Relaxed structures: Fm-3m SrO(100) on Pbca HfO2(010)

2 cells of SrO(100) on 1 of HfO2(010), with [010] along [100]; the film is strained by +1.3% and −2.2% in the plane and +0.5% along its normal. The learned potential PET-MAD placed the film on the substrate, for up to three pairs of terminations. DFT then relaxed up to 6 Å on each side of the interface, with the rest of the substrate held and the rest of the film rigid, and the same atoms of each slab alone.

The interface (16 Hf, 46 O and 14 Sr atoms), relaxed in r2SCAN+rVV10:
76
Lattice="5.037 0 0 0 5.2138 0 0 0 50.4" pbc="T T F"
O 2.057 3.417 6.794
O 4.573 4.408 6.797
Hf 3.691 2.945 7.802
Hf 1.172 4.876 7.801
O 2.486 1.197 8.609
O 5.004 1.41 8.61
O 0.038 3.901 9.223
O 2.557 3.921 9.222
Hf 3.79 0.232 10.058
Hf 1.271 2.375 10.058
O 0.634 0.657 11
O 3.152 1.951 11.002
O 0.655 3.249 11.816
O 3.173 4.573 11.816
Hf 3.807 2.79 12.757
Hf 1.288 5.031 12.757
O 5.025 1.242 13.671
O 2.506 1.365 13.671
O 2.531 3.849 14.14
O 0.012 3.972 14.14
Hf 3.749 0.183 15.054
Hf 1.23 2.424 15.054
O 1.856 0.645 15.988
O 4.375 1.962 15.988
O 1.856 3.252 16.807
O 4.375 4.569 16.807
Hf 3.749 2.79 17.741
Hf 1.23 5.031 17.741
O 2.531 1.242 18.655
O 0.012 1.365 18.655
O 5.025 3.849 19.124
O 2.506 3.972 19.124
Hf 3.807 0.183 20.038
Hf 1.288 2.424 20.038
O 0.677 0.63 20.952
O 3.191 1.965 20.97
O 0.669 3.243 21.814
O 3.17 4.551 21.785
Hf 3.783 2.815 22.737
Hf 1.29 5.024 22.715
O 0.019 1.27 23.533
O 2.55 1.317 23.577
O 5.018 4.043 24.146
O 2.503 3.832 24.196
Hf 1.163 2.336 24.827
Hf 3.713 0.229 25.209
O 4.44 2.008 25.802
O 1.879 0.815 25.913
O 3.922 4.882 27.232
Sr 3.79 2.541 27.934
Sr 1.269 5.149 27.957
O 1.306 2.683 28.272
Sr 1.297 2.56 30.639
O 3.819 2.528 30.693
O 1.301 5.185 30.661
Sr 3.816 5.152 30.749
O 1.299 2.556 33.249
Sr 3.818 2.556 33.249
Sr 1.299 5.163 33.249
O 3.818 5.163 33.249
Sr 1.299 2.556 35.837
O 3.818 2.556 35.837
O 1.299 5.163 35.837
Sr 3.818 5.163 35.837
O 1.299 2.556 38.424
Sr 3.818 2.556 38.424
Sr 1.299 5.163 38.424
O 3.818 5.163 38.424
Sr 1.299 2.558 41.011
O 3.816 2.554 41.009
O 1.298 5.161 41.009
Sr 3.817 5.165 41.011
O 1.298 2.547 43.497
O 3.816 5.154 43.497
Sr 3.816 2.554 43.57
Sr 1.298 5.161 43.57

The strained slab of Fm-3m SrO(100) alone (14 O and 14 Sr atoms), relaxed in r2SCAN+rVV10:
28
Lattice="5.037 0 0 0 5.2138 0 0 0 28.8" pbc="T T F"
O 1.303 2.57 6.743
Sr 3.822 2.572 6.684
Sr 1.303 5.179 6.684
O 3.822 5.176 6.743
Sr 1.304 2.573 9.236
O 3.822 2.572 9.21
O 1.304 5.179 9.21
Sr 3.822 5.18 9.236
O 1.304 2.574 11.813
Sr 3.823 2.574 11.813
Sr 1.304 5.181 11.813
O 3.823 5.181 11.813
Sr 1.304 2.574 14.4
O 3.823 2.574 14.4
O 1.304 5.181 14.4
Sr 3.823 5.181 14.4
O 1.304 2.574 16.987
Sr 3.823 2.574 16.987
Sr 1.304 5.181 16.987
O 3.823 5.181 16.987
Sr 1.304 2.575 19.575
O 3.821 2.571 19.573
O 1.303 5.178 19.573
Sr 3.822 5.182 19.575
O 1.303 2.565 22.061
Sr 3.821 2.571 22.134
Sr 1.303 5.178 22.134
O 3.821 5.172 22.061
